Relaxed point defects in AgCuHgGeTe4 (I-4)

Each is one defect in a periodic cell, named by the atoms that it adds and removes. Nearby atoms may have rearranged, and its site needn't be the most stable one. Unless it was free, the lattice is the bulk crystal's, which may come from another functional.

One interstitial N atom (Ag6Cu6Ge6Hg6NTe24, atomic moments summing to 0.7 μB), loosely relaxed in r2SCAN:
49
Lattice="-9.488 3.1627 -6.0769 -3.1627 9.488 6.0769 3.1627 9.488 -6.0769" pbc="T T T"
Ge -3.154 12.607 -9.089
Hg -6.319 15.743 -9.086
Hg -6.272 9.61 -8.933
Te -7.943 7.744 -7.485
Te -4.808 11.499 -7.363
Te -7.981 14.086 -7.448
Ag -3.283 9.482 -6.262
Cu -6.404 6.32 -6.06
Ag -9.473 22.11 -6.057
Ag -9.49 9.529 -6.033
Cu -6.364 18.954 -6.046
Cu -6.579 13.184 -5.535
Te -1.194 10.776 -4.829
Te 1.449 7.827 -4.661
Te -4.938 7.891 -4.661
Te -7.924 17.485 -4.654
Te -7.721 4.687 -4.605
Te -7.659 11.039 -4.62
N -5.894 14.541 -4.385
Te -3.901 14.534 -4.149
Hg -3.187 11.984 -3.384
Ge -6.63 15.764 -3.192
Hg -3.088 6.299 -3.15
Ge -6.341 9.399 -3.014
Ge 0.12 9.378 -3.044
Hg -9.495 12.613 -3.023
Hg -3.175 18.909 -3.006
Te -1.632 14.447 -1.606
Te -4.896 17.124 -1.562
Te -1.508 1.732 -1.477
Te -4.631 4.505 -1.507
Te -1.544 8.069 -1.487
Te -7.926 8.035 -1.385
Te -4.803 10.835 -1.41
Te -11.056 10.877 -1.429
Te -7.986 14.397 -1.403
Ag -6.018 6.465 -0.243
Cu -3.082 9.534 -0.072
Ag -0.109 12.755 -0.089
Cu -3.179 15.849 -0.105
Cu -3.091 3.129 -0.023
Ag -6.352 12.665 0.01
Te -1.724 4.722 1.443
Te -4.412 7.967 1.447
Te -8.093 11.047 1.444
Te -1.713 11.098 1.409
Te -4.489 14.181 1.356
Ge -3.106 6.314 3.03
Ge -3.116 12.641 3.008

One interstitial Ni atom (Ag6Cu6Ge6Hg6NiTe24, charge +2), relaxed in r2SCAN:
49
Lattice="-9.488 3.1627 -6.0769 -3.1627 9.488 6.0769 3.1627 9.488 -6.0769" pbc="T T T"
Hg -6.323 9.488 -9.136
Te -4.707 11.258 -7.525
Te -7.87 14.097 -7.505
Te -7.871 7.8 -7.401
Ag -9.483 3.171 -6.08
Ag -3.093 9.508 -6.107
Cu -6.295 12.664 -6.096
Cu -6.3 6.357 -6.013
Ag -9.475 9.534 -5.992
Ag -9.486 15.779 -6.049
Te -7.695 4.722 -4.65
Te 1.398 7.929 -4.65
Te -4.9 7.994 -4.66
Te -1.349 11.078 -4.657
Te -4.898 14.267 -4.671
Te -7.666 11.082 -4.643
Te -7.692 17.381 -4.636
Hg -9.451 6.346 -3.076
Hg -3.226 12.573 -3.117
Ge -6.3 3.175 -3.035
Ge -6.313 9.503 -3.015
Ge 0.04 9.529 -3.039
Hg -9.348 12.651 -2.974
Ge -6.256 15.835 -3.031
Hg -3.264 6.497 -2.908
Te -1.523 1.805 -1.462
Te -4.726 4.576 -1.421
Te -7.885 8.104 -1.442
Te -1.508 8.119 -1.424
Te -11.051 10.929 -1.435
Te -4.76 10.901 -1.403
Te -1.63 14.331 -1.422
Te -7.876 14.499 -1.428
Te -4.661 17.222 -1.42
Cu -3.117 3.182 -0.016
Ag -6.296 6.355 -0.006
Cu -9.49 9.494 -0.009
Cu -3.166 9.47 -0.035
Ag -6.39 12.642 -0.027
Cu -3.178 15.716 0.056
Ni -2.368 13.45 1.017
Te -1.751 4.773 1.439
Te -4.529 7.888 1.434
Te -1.783 11.026 1.435
Te -8.097 11.073 1.439
Te -4.699 14.219 1.465
Hg -6.284 9.508 2.997
Ge -3.137 6.33 3.068
Ge -3.081 12.75 3.134

One interstitial Ni atom (Ag6Cu6Ge6Hg6NiTe24, charge +4), relaxed in r2SCAN:
49
Lattice="-9.488 3.1627 -6.0769 -3.1627 9.488 6.0769 3.1627 9.488 -6.0769" pbc="T T T"
Hg -6.308 9.512 -9.155
Te -4.697 11.253 -7.527
Te -7.853 14.09 -7.507
Te -7.853 7.837 -7.4
Ag -3.101 9.492 -6.114
Cu -6.294 12.648 -6.104
Ag -9.459 15.747 -6.066
Cu -6.317 6.368 -6.014
Ag -9.501 9.516 -5.988
Te 1.405 7.931 -4.653
Te -4.901 7.995 -4.655
Te -1.363 11.066 -4.659
Te -4.897 14.238 -4.659
Te -7.708 4.73 -4.645
Te -7.686 11.081 -4.645
Te -7.708 17.38 -4.641
Hg -9.424 6.372 -3.077
Hg -3.244 12.539 -3.118
Ge -6.289 3.188 -3.028
Ge -6.317 9.509 -3.007
Ge 0.039 9.534 -3.03
Hg -9.333 12.685 -3.001
Ge -6.252 15.831 -3.033
Hg -3.277 6.499 -2.914
Te -1.512 1.817 -1.464
Te -4.718 4.586 -1.413
Te -7.881 8.1 -1.421
Te -1.52 8.107 -1.419
Te -4.772 10.896 -1.384
Te -11.02 10.965 -1.407
Te -1.653 14.306 -1.422
Te -7.881 14.506 -1.418
Te -4.664 17.234 -1.425
Ag 0 0.014 -0.007
Cu -3.132 3.166 -0.015
Ag -6.314 6.335 -0.002
Cu -3.189 9.445 -0.021
Cu -9.489 9.496 0
Ag -6.409 12.644 -0.029
Cu -3.179 15.756 0.039
Ni -2.381 13.432 0.928
Te -1.796 11.031 1.413
Te -4.687 14.227 1.433
Te -1.758 4.742 1.459
Te -4.545 7.851 1.464
Te -8.084 11.059 1.456
Hg -6.255 9.521 2.997
Ge -3.083 6.343 3.103
Ge -3.062 12.793 3.138

One interstitial Ni atom (Ag6Cu6Ge6Hg6NiTe24), loosely relaxed in r2SCAN:
49
Lattice="-9.488 3.1627 -6.0769 -3.1627 9.488 6.0769 3.1627 9.488 -6.0769" pbc="T T T"
Hg -6.364 9.43 -9.164
Ge -3.256 12.567 -9.171
Te -4.805 11.196 -7.558
Te -7.88 14.059 -7.561
Te -7.889 7.667 -7.513
Cu -6.292 6.281 -6.11
Ag -3.144 9.533 -6.116
Ag 3.026 9.574 -6.094
Cu -6.341 12.637 -6.106
Cu -6.416 18.979 -6.132
Ag -3.227 15.923 -6.031
Te -7.745 4.71 -4.707
Te 1.36 7.893 -4.675
Te -4.957 7.97 -4.702
Te -7.696 11.008 -4.665
Te -1.356 11.068 -4.688
Te -4.923 14.213 -4.672
Te -7.721 17.335 -4.659
Hg -9.478 6.32 -3.094
Hg -3.313 6.489 -3.058
Ge 0.023 9.501 -3.073
Hg -3.15 12.636 -3.059
Ge -6.334 15.759 -3.058
Hg -3.224 18.874 -3.069
Ge -6.304 9.502 -3.04
Hg -9.4 12.543 -2.985
Ge -0.035 15.795 -3.03
Ni -2.676 4.135 -2.385
Te -1.641 1.861 -1.625
Te -7.933 8.129 -1.487
Te -1.505 8.102 -1.471
Te -4.941 4.497 -1.416
Te -11.177 10.929 -1.417
Te -4.738 10.892 -1.424
Te -7.838 14.352 -1.402
Te -1.623 14.415 -1.41
Te -4.801 17.158 -1.415
Cu -3.129 9.468 -0.056
Ag 0.021 12.66 -0.079
Cu -3.196 3.239 -0.039
Ag 0.011 6.288 -0.032
Ag -6.306 12.589 0.112
Cu -3.264 15.758 0.067
Te -1.561 10.91 1.349
Te -1.788 4.774 1.423
Te -4.53 7.891 1.413
Te -8.155 11.02 1.41
Te -4.48 14.025 1.588
Ge -2.912 12.471 2.953

One interstitial Ni atom (Ag6Cu6Ge6Hg6NiTe24, charge +1, atomic moments summing to 2.3 μB), relaxed in r2SCAN:
49
Lattice="-9.488 3.1627 -6.0769 -3.1627 9.488 6.0769 3.1627 9.488 -6.0769" pbc="T T T"
Hg -6.301 9.511 -9.13
Te -4.684 11.263 -7.517
Te -7.885 14.095 -7.511
Te -7.81 7.819 -7.396
Ag -3.076 9.498 -6.1
Cu -6.288 12.681 -6.122
Cu -6.281 6.352 -6.002
Ag -9.444 9.545 -6.02
Ag -9.484 15.73 -5.977
Te 1.409 7.914 -4.661
Te -1.341 11.089 -4.662
Te -4.898 14.262 -4.666
Te -7.7 17.396 -4.653
Te -7.691 4.729 -4.635
Te -4.89 7.997 -4.636
Te -7.658 11.104 -4.641
Hg -9.469 6.367 -3.097
Ge 0.043 9.531 -3.056
Hg -3.213 12.585 -3.097
Ge -6.292 3.172 -3.043
Ge -6.327 9.512 -3.024
Ge 0.05 15.796 -3
Ge -6.248 15.859 -3.05
Hg -9.297 12.669 -2.925
Hg -3.287 6.517 -2.84
Te -1.493 1.789 -1.491
Te -4.744 4.557 -1.405
Te -7.896 8.105 -1.45
Te -1.499 8.135 -1.404
Te -4.781 10.916 -1.425
Te -11.004 10.982 -1.449
Te -7.842 14.524 -1.42
Te -4.65 17.235 -1.437
Te -1.718 14.251 -1.33
Cu -3.096 3.155 -0.057
Cu -3.192 9.484 -0.064
Ag -6.316 6.355 -0.018
Cu -9.493 9.509 -0.029
Ag -6.409 12.632 -0.019
Ag -12.63 12.66 -0.004
Cu -3.235 15.739 0.101
Ni -2.532 13.33 0.915
Te -1.713 4.751 1.379
Te -4.524 7.877 1.397
Te -8.086 11.048 1.457
Te -1.81 10.97 1.486
Te -4.784 14.262 1.491
Hg -6.233 9.492 2.969
Ge -3.064 12.802 3.136

One interstitial Ni atom (Ag6Cu6Ge6Hg6NiTe24, charge +3, atomic moments summing to 0.8 μB), relaxed in r2SCAN:
49
Lattice="-9.488 3.1627 -6.0769 -3.1627 9.488 6.0769 3.1627 9.488 -6.0769" pbc="T T T"
Hg -6.313 9.502 -9.131
Te -4.701 11.26 -7.522
Te -7.863 14.094 -7.5
Te -7.86 7.813 -7.397
Ag -3.1 9.502 -6.107
Cu -6.293 12.662 -6.096
Ag -9.466 15.78 -6.054
Cu -6.305 6.355 -6.013
Ag -9.482 9.523 -5.986
Te -4.902 7.993 -4.66
Te -1.351 11.068 -4.66
Te -4.895 14.261 -4.667
Te -7.703 4.723 -4.647
Te 1.401 7.928 -4.645
Te -7.671 11.08 -4.644
Te -7.695 17.387 -4.63
Hg -9.442 6.354 -3.076
Hg -3.236 12.554 -3.128
Ge -6.298 3.181 -3.032
Ge -6.317 9.5 -3.012
Ge 0.04 9.533 -3.03
Hg -9.346 12.659 -2.988
Ge -6.255 15.832 -3.029
Hg -3.267 6.496 -2.915
Te -1.517 1.811 -1.467
Te -4.72 4.579 -1.421
Te -7.886 8.099 -1.432
Te -1.511 8.11 -1.42
Te -11.039 10.949 -1.417
Te -4.766 10.896 -1.399
Te -1.645 14.322 -1.429
Te -7.88 14.497 -1.425
Te -4.665 17.23 -1.42
Ag -0.004 0.01 0
Cu -3.122 3.173 -0.018
Ag -6.299 6.348 -0.01
Cu -9.489 9.495 -0.007
Cu -3.177 9.456 -0.029
Ag -6.401 12.637 -0.032
Cu -3.179 15.739 0.049
Ni -2.374 13.45 0.968
Te -1.756 4.759 1.448
Te -4.536 7.869 1.45
Te -1.791 11.033 1.421
Te -8.094 11.066 1.448
Te -4.695 14.219 1.441
Hg -6.277 9.515 2.996
Ge -3.108 6.339 3.085
Ge -3.068 12.77 3.134
